Relaxed structures: amorphous Fe52Co24P24

A learned potential made each cell by melting and quenching, and DFT then relaxed it at 0 K.

A cell of the glass, with its volume free (24 Co, 52 Fe and 24 P atoms), relaxed in r2SCAN:
100
Lattice="10.4586 0 0 0 10.4586 0 0 0 10.4586" pbc="T T T"
Fe 6.081 3.6 0.107
Fe 8.996 3.583 0.073
Fe 8.978 9.101 0.056
Fe 6.8 7.73 0.284
Co 2.551 9.293 0.334
Fe 4.35 7.392 0.353
Co 6.761 10.2 0.386
P 0.086 2.08 0.598
Fe 1.564 3.736 0.597
P 2.109 6.927 0.588
Co 0.405 10.381 0.559
Fe 0.219 5.705 0.696
P 5.872 5.764 0.728
Fe 3.669 5.119 0.923
P 4.077 2.77 1.109
Co 8.593 1.229 1.21
Fe 8.089 5.326 1.502
Co 6.038 1.712 1.701
Co 0.416 8.094 1.708
Co 3.497 0.763 1.829
Fe 5.158 9.42 1.99
P 7.822 3.072 2.149
P 7.641 8.897 2.113
Co 1.099 1.656 2.418
P 1.596 9.883 2.368
Fe 5.661 4.25 2.463
Fe 2.935 7.894 2.474
Co 0.048 3.938 2.597
Co 2.793 3.72 2.673
Fe 1.727 5.839 2.748
P 9.9 6.182 2.688
Fe 9.652 10.1 2.725
Fe 6.438 6.819 2.98
Co 7.4 0.375 3.181
Fe 4.18 5.917 3.577
P 2.952 1.734 3.73
Co 9.284 2.075 3.699
Fe 8.755 7.688 3.696
Fe 5.031 0.755 3.898
Fe 8.297 4.73 3.899
P 4.548 8.309 3.944
Fe 6.686 2.57 4.104
Co 2.963 9.864 4.067
Fe 0.648 8.496 4.186
Fe 6.662 8.824 4.375
Fe 0.806 0.676 4.594
Fe 1.393 3.169 4.637
Co 4.242 3.434 4.62
P 6.109 4.906 4.583
Fe 0.312 5.886 4.764
Fe 2.578 7.347 4.938
P 2.644 5.043 5.009
Fe 9.049 10.023 5.196
P 9.799 3.595 5.338
P 6.864 0.406 5.36
Co 7.4 6.517 5.628
Co 3.193 1.258 5.835
Fe 5.112 7.254 5.885
P 9.356 7.715 5.869
Fe 4.699 9.797 6.032
Fe 5.482 2.02 6.144
Fe 7.6 3.659 6.149
Fe 1.613 9.667 6.319
Fe 9.273 5.421 6.632
P 10.24 0.865 6.736
Fe 1.115 4.638 6.739
Fe 5.443 4.926 6.678
Fe 7.148 8.901 6.835
Fe 3.373 3.684 6.981
Co 3.165 6.049 7.023
P 3.229 8.267 6.986
Fe 7.939 1.244 7.145
Fe 0.865 7.292 7.174
Fe 9.888 2.944 7.468
Fe 9.593 9.305 7.584
Fe 1.719 1.597 7.657
P 6.52 6.68 7.745
P 4.024 1.674 7.942
Fe 5.874 0.241 8.08
Fe 8.645 7.252 8.11
Fe 5.85 3.115 8.214
Co 5.08 8.223 8.277
Co 3.4 10.131 8.399
P 8.071 3.52 8.461
P 1.207 3.48 8.71
Co 1.046 9.876 8.762
P 7.821 9.984 8.838
Fe 10.062 5.25 8.877
Fe 4.718 5.606 8.919
Co 2.729 7.751 8.987
Fe 2.088 5.532 9.103
Fe 9.619 0.997 9.202
Fe 3.553 3.424 9.438
Co 7.327 5.421 9.393
Fe 0.394 7.764 9.623
Co 7.291 1.731 9.703
Co 4.811 1.256 10.047
P 4.754 9.47 10.067
Fe 2.248 1.374 10.152
P 8.868 6.747 10.306

A cell of the glass, with its volume free (24 Co, 52 Fe and 24 P atoms), relaxed in r2SCAN:
100
Lattice="10.4886 0 0 0 10.4886 0 0 0 10.4886" pbc="T T T"
P 8.01 7.064 0.019
Co 4.237 5.164 0.104
Fe 9.868 2.693 0.206
Co 2.172 6.673 0.215
Co 1.709 2.108 0.318
Fe 0.846 8.799 0.313
P 2.141 4.434 0.449
P 7.614 2.847 0.517
Fe 9.003 5.07 0.642
Co 4.667 7.574 0.792
Fe 3.826 2.915 1.117
Co 5.722 0.968 1.197
Fe 6.95 9.17 1.154
P 4.365 9.7 1.175
Co 2.234 10.485 1.305
P 9.382 9.824 1.386
Fe 6.13 4.112 1.575
Co 6.84 6.645 1.813
Co 9.152 7.668 1.81
Co 8.139 1.049 1.862
P 0.81 6.99 1.957
Co 0.914 3.53 2.125
P 4.781 5.923 2.215
Fe 0.211 1.26 2.31
Co 2.586 5.527 2.311
Fe 2.88 8.133 2.349
Fe 8.844 3.299 2.439
Co 0.484 9.047 2.809
P 4.812 2.006 2.885
P 8.031 5.289 2.911
Co 10.192 5.468 2.982
Fe 5.217 8.249 3.163
P 7.513 8.301 3.235
Fe 4.105 10.451 3.351
Fe 6.496 0.132 3.534
Fe 2.436 2.116 3.54
Co 4.333 4.041 3.459
P 1.98 10.253 3.678
Fe 6.694 2.782 3.775
Fe 8.959 10.012 3.783
P 8.716 1.737 4.076
Fe 1.447 6.914 4.211
Fe 2.019 4.428 4.334
Fe 10.437 3.261 4.42
Fe 4 6.23 4.372
Fe 6.813 6.531 4.465
Fe 9.478 7.688 4.495
Fe 0.354 0.918 4.745
Fe 3.262 8.616 4.929
Fe 8.165 4.332 5.006
P 5.749 4.459 5.024
Fe 4.597 2.073 5.168
P 10.326 5.561 5.176
P 5.286 7.829 5.515
Fe 7.287 8.852 5.486
Fe 0.789 9.045 5.464
Co 7.198 1.081 5.621
Fe 5.097 10.151 5.717
Co 2.754 0.417 5.804
P 2.631 6.811 6.149
Fe 1.788 2.564 6.168
Co 9.183 10.136 6.203
Fe 3.681 4.334 6.267
Fe 8.466 6.472 6.275
Fe 9.281 2.247 6.47
Fe 5.898 5.963 6.682
Co 6.359 3.408 6.844
Co 0.505 6.973 6.811
P 0.644 0.575 6.971
Fe 9.977 4.477 7.112
P 8.751 8.354 7.363
Fe 2.281 8.809 7.39
Fe 4.369 1.975 7.527
P 1.664 4.335 7.54
Co 4.661 8.215 7.54
P 7.775 4.978 7.7
Fe 6.872 9.883 7.705
P 7.125 1.657 7.797
P 4.088 10.25 7.971
Fe 4.847 4.614 8.341
Fe 2.884 6.124 8.265
Fe 0.124 9.149 8.299
Fe 9.222 0.723 8.39
Fe 6.914 7.42 8.431
Fe 0.479 2.473 8.477
Co 9.277 6.54 8.723
Co 8.327 3.236 8.846
Fe 1.907 0.409 8.953
P 0.911 7.165 9.041
Fe 2.974 3.283 9.097
P 4.84 6.895 9.244
Fe 0.44 4.801 9.485
Fe 5.689 2.851 9.671
Fe 8.531 9.088 9.734
Co 5.595 9.479 9.705
Fe 6.814 5.227 9.843
Fe 3.081 8.839 9.763
Fe 7.336 0.775 9.902
Fe 4.014 0.977 9.996
Co 10.442 0.44 10.346

A cell of the glass, with its volume free (24 Co, 52 Fe and 24 P atoms), relaxed in r2SCAN:
100
Lattice="10.477 0 0 0 10.477 0 0 0 10.477" pbc="T T T"
Fe 0.431 1.495 0.104
P 6.232 1.518 0.06
Fe 4.028 1.27 0.237
Fe 3.671 5.455 0.153
Co 5.952 5.779 0.238
Co 8.666 6.048 0.228
Co 6.139 9.819 0.349
Fe 0.886 5.52 0.365
Fe 8.366 1.025 0.519
Co 7.198 3.504 0.778
Fe 4.383 8.108 0.981
P 10.127 10.155 1.023
P 3.919 3.34 1.149
Fe 2.111 9.92 1.134
P 0.618 3.238 1.308
Fe 0.054 7.837 1.351
Co 6.973 7.609 1.699
P 2.742 6.617 1.861
P 7.293 5.399 1.961
Fe 2.284 4.443 2.065
Fe 9.604 4.701 2.104
Fe 2.304 1.734 2.271
Fe 5.533 2.241 2.29
Fe 8.207 9.756 2.299
Co 4.114 10.333 2.281
Fe 9.889 1.736 2.546
Fe 5.131 4.692 2.64
P 5.91 9.25 2.564
P 7.713 1.598 2.887
Co 0.778 6.136 3.035
Co 0.4 10.01 3.028
Fe 8.767 6.831 3.052
Fe 2.394 8.411 3.143
Co 7.703 3.692 3.288
Fe 4.892 7.117 3.401
P 10.44 8.049 3.749
Fe 0.865 3.55 3.779
P 4.135 1.306 3.917
Co 3.406 3.405 3.889
Co 3.046 5.836 3.968
Fe 6.238 0.438 4.051
Fe 6.808 5.81 4.217
Co 7.073 8.469 4.241
Co 2.472 0.017 4.391
Fe 8.693 0.042 4.563
P 0.459 0.995 4.635
Fe 4.565 9.133 4.625
Co 5.69 2.856 4.719
Co 9.261 2.492 4.904
Fe 9.693 5.176 4.995
Fe 4.859 5.12 5.402
Fe 1.231 6.787 5.362
P 8.267 7.104 5.411
P 7.53 3.707 5.507
P 2.547 8.642 5.597
Fe 0.362 9.268 5.584
Co 2.056 2.051 5.743
Co 2.211 4.601 5.746
Fe 4.538 0.972 6.131
P 0.389 3.422 6.112
P 6.201 9.851 6.133
P 3.853 3.212 6.21
Fe 5.914 7.412 6.266
Fe 7.323 1.393 6.384
Fe 8.21 9.095 6.5
Fe 3.441 6.7 6.564
Co 7.559 5.492 6.713
Fe 9.845 0.876 6.821
Fe 9.875 7.036 6.897
Fe 1.94 0.053 7.149
Fe 4.13 9.188 7.097
Fe 5.857 3.293 7.296
Fe 8.98 3.401 7.356
Fe 0.782 5.06 7.704
P 10.064 9.094 7.739
P 5.581 5.606 7.781
Fe 1.846 8.113 7.826
Co 3.575 4.646 7.968
Co 3.454 2.012 8.075
Fe 0.97 2.466 8.105
Co 6.145 9.012 8.283
Fe 5.539 0.821 8.376
P 9.141 5.459 8.421
Fe 7.957 7.439 8.422
Fe 8.1 10.32 8.652
Fe 7.434 2.427 8.923
P 2.264 6.15 8.934
Fe 4.398 7.212 8.875
P 9.495 1.68 8.977
Co 7.197 4.733 9.026
Fe 10.449 7.261 9.359
P 2.172 0.902 9.487
Fe 3.663 9.558 9.458
Fe 5.093 3.447 9.602
Fe 0.739 9.587 9.561
Fe 2.232 3.47 9.881
Fe 9.734 3.794 9.929
P 6.406 7.784 10.054
Co 2.216 7.77 10.459
Co 8.634 8.717 10.46

A cell of the glass, with its volume free (24 Co, 52 Fe and 24 P atoms), relaxed in r2SCAN:
100
Lattice="10.4686 0 0 0 10.4686 0 0 0 10.4686" pbc="T T T"
Fe 0.811 7.64 0.147
Fe 0.861 2.25 0.182
Fe 6.203 2.051 0.404
Co 10.245 4.875 0.474
P 7.642 10.289 0.583
Fe 3.674 1.57 0.762
P 8.356 6.026 0.799
Fe 3.517 8.247 0.798
Co 8.908 8.272 0.87
Co 5.447 10.141 0.898
Fe 6.307 7.528 1.031
P 9.471 2.934 1.085
Fe 10.04 10.352 1.145
Co 6.394 4.969 1.223
P 1.657 0.921 1.865
P 2.124 6.746 1.919
Co 4.557 3.399 2.043
Fe 1.646 4.133 1.992
Co 8.163 1.442 2.072
Co 1.371 8.952 2.205
P 6.746 3.112 2.333
Fe 4.429 6.069 2.256
Fe 10.352 6.555 2.278
P 5.087 8.751 2.484
Fe 7.271 9.32 2.642
Fe 3.437 10.235 2.578
Co 8.718 4.34 2.683
Co 0.138 2.165 2.755
Co 7.93 6.729 2.831
Fe 5.671 1.113 2.975
Co 9.572 8.831 3.274
Fe 2.737 2.285 3.363
P 9.449 0.551 3.575
Fe 6.139 4.913 3.702
Fe 3.314 7.969 3.677
P 3.612 4.454 3.75
Co 2.017 5.882 3.939
Co 5.84 7.282 3.86
Fe 1.209 0.09 4.203
Fe 0.495 4.014 4.219
Fe 7.531 2.531 4.317
P 3.974 0.792 4.543
Fe 9.667 6.274 4.51
Fe 1.006 8.034 4.48
P 7.964 8.135 4.629
Co 5.35 9.637 4.571
Fe 7.649 0.069 4.775
Fe 4.744 2.89 4.836
P 8.49 4.472 5.079
Fe 9.89 1.786 5.411
Fe 2.941 9.513 5.531
Fe 4.762 5.445 5.692
Co 7.277 6.308 5.656
P 4.811 7.86 5.688
Fe 9.725 9.603 5.711
Co 2.523 4.293 5.884
P 0.974 6.194 5.94
Fe 6.548 3.778 6.122
Fe 5.773 1.126 6.323
Co 2.919 6.978 6.284
Fe 3.116 1.449 6.422
P 7.933 1.877 6.419
Fe 10.343 4.41 6.501
Fe 7.087 8.964 6.635
P 1.252 2.64 6.659
Fe 9.528 7.427 6.795
Fe 1.175 8.544 6.906
Co 0.747 0.534 7.105
Fe 4.361 3.202 7.35
Fe 4.845 9.566 7.302
Fe 8.165 4.756 7.6
Fe 8.631 0.111 7.702
P 7.554 6.945 7.698
Co 5.304 7.112 7.712
P 2.61 10.052 7.76
P 5.77 4.89 7.934
Fe 9.645 2.52 7.975
Fe 3.42 5.446 8.05
Fe 6.935 2.479 8.323
Fe 1.014 6.411 8.344
Co 1.654 3.923 8.452
Fe 2.435 1.686 8.783
P 10.089 4.582 8.802
Fe 2.805 7.958 8.849
Fe 10.205 8.94 8.909
Fe 6.47 0.093 8.993
P 4.824 1.661 8.979
P 0.057 0.705 9.201
Fe 9.257 6.635 9.245
Fe 7.681 8.567 9.275
Co 6.825 6.013 9.505
P 5.26 8.507 9.54
Co 3.908 10.208 9.513
Fe 4.978 3.915 9.904
Fe 8.031 3.966 9.908
Co 8.641 1.518 10.048
Fe 4.602 6.339 10.081
Co 2.393 5.747 10.384
P 2.665 3.589 10.465
Fe 1.754 10.049 10.466
